Relaxed structures from a DFT study of the aqueous equilibrium [Ga(C6H6O7)(H2O)4]⁺ ⇌ [Ga(C6H5O7)(H2O)3] + H2O + H⁺; ligand, in any protonation state: citrate

They can include metastable forms and fragments. Learned potentials proposed many of the starting structures.

A dissolved species (6 C, 1 Ga, 14 H and 11 O atoms, charge +1, singlet), relaxed in B3LYP-D4 in a continuum of water:
32
pbc="F F F"
Ga -1.214 1.037 -0.136
O -0.249 -0.57 0.147
C 1.088 -0.513 -0.311
C 1.217 -1.334 -1.626
C 0.589 -2.716 -1.583
O 1.034 -3.662 -2.217
O -0.513 -2.84 -0.861
C 2.037 -1.083 0.751
C 2.109 -0.322 2.047
O 2.916 -0.91 2.924
O 1.538 0.728 2.308
C 1.47 0.949 -0.674
O 0.481 1.783 -0.734
O 2.636 1.247 -0.928
H 2.266 -1.431 -1.931
H 0.685 -0.795 -2.428
H 3.063 -1.143 0.357
H 1.742 -2.117 0.99
O -1.783 0.603 -2.059
O -0.87 1.735 1.747
O -2.943 0.147 0.432
O -2.186 2.795 -0.399
H -3.603 0.713 0.871
H -2.737 0.612 -2.248
H 0.015 1.376 2.026
H -2.378 3.301 0.409
H -2.827 -0.635 1
H -1.512 1.451 2.419
H -3.003 2.785 -0.928
H -0.657 -1.953 -0.371
H 2.949 -0.388 3.749
H -1.361 1.15 -2.744

A dissolved species (6 C, 1 Ga, 12 H and 10 O atoms, charge +1, singlet), relaxed in B3LYP-D4 in a continuum of water:
29
pbc="F F F"
Ga 1.338 -0.624 -0.751
O 0.261 0.107 0.827
C -1.128 0.045 0.409
C -1.969 0.979 1.282
C -1.443 2.391 1.305
O -0.252 2.659 1.18
O -2.368 3.311 1.509
C -1.597 -1.405 0.578
C -0.792 -2.525 -0.082
O 0.391 -2.288 -0.569
O -1.28 -3.656 -0.101
C -1.184 0.461 -1.092
O -0.088 0.263 -1.75
O -2.217 0.91 -1.578
H -3.015 0.963 0.954
H -1.943 0.616 2.323
H -2.636 -1.487 0.229
H -1.606 -1.634 1.656
O 2.444 1.064 -0.809
O 2.294 -1.327 -2.361
O 2.796 -1.306 0.46
H 0.457 1.065 1.016
H -1.957 4.196 1.57
H 2.063 1.788 -1.337
H 3.381 0.99 -1.064
H 1.841 -2.052 -2.828
H 2.535 -0.668 -3.037
H 2.576 -2.142 0.908
H 3.1 -0.694 1.153

A dissolved species (6 C, 1 Ga, 14 H and 11 O atoms, charge +1, singlet), relaxed in B3LYP-D4 in a continuum of water:
32
pbc="F F F"
Ga 0.053 -1.845 -0.594
O -0.036 -0.26 0.709
C -0.071 1.044 0.103
C 0.868 1.992 0.851
C 2.327 1.616 0.83
O 2.818 0.667 0.24
O 3.065 2.469 1.53
C -1.518 1.588 0.109
C -2.196 1.482 1.452
O -3.108 2.416 1.662
O -1.96 0.59 2.26
C 0.342 0.862 -1.379
O 0.342 -0.348 -1.821
O 0.596 1.854 -2.059
H 0.557 2.074 1.904
H 0.786 3.004 0.428
H -2.136 0.991 -0.582
H -1.534 2.625 -0.246
O 2.069 -1.886 -0.196
O -0.405 -3.171 0.608
O -1.963 -1.691 -1.071
O 0.411 -3.077 -2.196
H 4.006 2.208 1.492
H -3.559 2.263 2.516
H -0.677 -0.272 1.466
H 2.402 -0.963 -0.055
H 2.606 -2.268 -0.91
H 0.367 -3.46 1.115
H -2.466 -2.519 -0.986
H -2.162 -1.338 -1.954
H 0.208 -2.706 -3.072
H -0.035 -3.94 -2.153

A dissolved species (6 C, 1 Ga, 14 H and 11 O atoms, charge +1, singlet), relaxed in B3LYP-D4 in a continuum of water:
32
pbc="F F F"
Ga 1.194 -0.826 0.59
O -0.415 -0.278 -0.268
C -0.427 1.099 -0.58
C -1.161 1.325 -1.918
C -0.721 0.436 -3.065
O -0.686 0.814 -4.226
O -0.423 -0.817 -2.751
C -1.126 1.928 0.555
C -2.202 1.119 1.225
O -3.402 1.238 0.676
O -1.995 0.392 2.19
C 1.036 1.632 -0.627
O 1.903 0.887 -0.017
O 1.306 2.706 -1.162
H -2.23 1.105 -1.762
H -1.08 2.372 -2.228
H -1.54 2.854 0.137
H -0.394 2.183 1.331
O 2.075 -1.712 -1.056
O 0.607 -0.201 2.431
O 2.93 -1.323 1.495
O 0.418 -2.68 0.941
H -0.438 -0.885 -1.739
H -4.043 0.665 1.139
H 1.746 -2.605 -1.258
H 1.961 -1.195 -1.874
H -0.369 0.012 2.456
H 0.785 -0.803 3.173
H 3.504 -1.935 1
H 2.906 -1.641 2.414
H 0.825 -3.186 1.667
H -0.541 -2.682 1.109

A dissolved species with 12 outer waters (6 C, 1 Ga, 38 H and 23 O atoms, charge +1, singlet), relaxed in B3LYP-D4 in a continuum of water:
68
pbc="F F F"
Ga 0.083 0.811 -0.247
O 1.125 -0.794 -0.405
C 2.424 -0.62 -0.934
C 2.485 -1.187 -2.378
C 1.838 -2.551 -2.535
O 2.239 -3.377 -3.348
O 0.782 -2.791 -1.783
C 3.444 -1.355 -0.035
C 3.176 -1.029 1.411
O 2.873 -2.068 2.161
O 3.202 0.121 1.846
C 2.764 0.893 -1.025
O 1.785 1.695 -0.755
O 3.883 1.265 -1.375
H 3.518 -1.239 -2.739
H 1.926 -0.515 -3.051
H 4.464 -1.035 -0.292
H 3.369 -2.438 -0.191
O -0.463 0.748 -2.209
O 0.607 1.082 1.737
O -1.551 -0.198 0.302
O -0.855 2.558 -0.123
H -2.158 0.318 0.931
H -1.363 0.359 -2.336
H 1.566 0.898 1.847
H -1.033 2.872 0.8
H -1.381 -1.083 0.733
H 0.153 0.459 2.376
H -1.72 2.612 -0.637
H 0.691 -1.978 -1.131
H 2.585 -1.793 3.107
H -0.502 1.648 -2.652
O -3.09 2.666 -1.507
H -3.809 2.759 -0.842
H -3.185 1.747 -1.833
O -3.087 1.13 1.941
H -2.505 1.843 2.279
H -3.798 1.607 1.456
O -4.989 2.63 0.524
H -5.833 2.21 0.29
H -5.236 3.453 0.975
O 1.973 -1.405 4.485
H 1.881 -2.169 5.076
H 1.049 -1.14 4.246
O -0.441 -0.633 3.48
H -0.786 -1.366 2.909
H -1.189 -0.328 4.014
O -1.195 3.121 2.502
H -0.343 2.701 2.718
H -1.195 3.99 2.931
O 1.552 4.129 -2.034
H 1.415 4.827 -1.375
H 1.715 3.311 -1.509
O 1.003 -3.955 1.002
H 1.72 -3.401 1.368
H 1.089 -3.861 0.037
O -1.16 -2.472 1.624
H -1.928 -3.055 1.72
H -0.388 -3.056 1.387
O -0.677 3.16 -3.299
H -1.482 3.425 -2.823
H 0.067 3.629 -2.843
O 0.84 -5.789 -3.611
H 0.033 -5.704 -3.083
H 1.303 -4.93 -3.49
O -3.026 -0.102 -2.073
H -2.777 -0.431 -1.186
H -3.479 -0.828 -2.528

A dissolved species with 12 outer waters (6 C, 1 Ga, 36 H and 22 O atoms, charge +1, singlet), relaxed in B3LYP-D4 in a continuum of water:
65
pbc="F F F"
Ga 0.191 -0.666 -0.055
O -0.941 0.123 1.514
C -2.322 0.134 1.084
C -3.119 1.145 1.917
C -2.552 2.54 1.812
O -1.326 2.716 1.777
O -3.428 3.501 1.774
C -2.882 -1.277 1.288
C -2.087 -2.443 0.71
O -0.979 -2.24 0.093
O -2.55 -3.587 0.866
C -2.338 0.523 -0.421
O -1.238 0.303 -1.051
O -3.356 0.995 -0.929
H -4.173 1.132 1.62
H -3.061 0.847 2.977
H -3.9 -1.328 0.874
H -2.972 -1.461 2.37
O 1.377 0.902 0.003
O 0.917 -1.355 -1.747
O 1.38 -1.594 1.206
H -0.698 1.069 1.694
H -3.014 4.441 1.693
H 1.126 1.74 -0.51
H 2.315 0.677 -0.28
H 1.577 -2.099 -1.73
H 1.243 -0.668 -2.408
H 1.439 -2.593 1.068
H 2.315 -1.288 1.357
O 4.224 -3.885 1.872
H 3.313 -4.121 1.579
H 4.3 -4.224 2.776
O -0.661 1.855 -3.21
H -1.539 2.139 -3.545
H -0.899 1.238 -2.479
O 3.993 -1.197 1.633
H 4.276 -0.736 2.437
H 4.181 -2.162 1.781
O 0.928 3.091 -1.333
H 0.509 3.772 -0.762
H 0.28 2.865 -2.04
O 1.668 0.424 -3.536
H 2.373 0.999 -3.197
H 0.877 1.006 -3.604
O 2.628 -3.415 -1.768
H 2.549 -3.956 -2.57
H 3.57 -3.185 -1.706
O -0.118 4.854 0.579
H -0.466 4.093 1.101
H 0.658 5.17 1.068
O -0.617 -5.536 0.84
H -0.739 -6.101 0.061
H -1.335 -4.856 0.78
O 1.716 -4.146 0.746
H 0.884 -4.688 0.767
H 1.978 -4.067 -0.198
O 3.845 0.247 -0.68
H 4.048 -0.334 0.09
H 3.829 -0.343 -1.45
O -2.517 5.887 1.434
H -2.417 6.391 2.257
H -1.6 5.738 1.101
O -3.418 2.18 -3.471
H -3.814 3.054 -3.339
H -3.429 1.76 -2.58
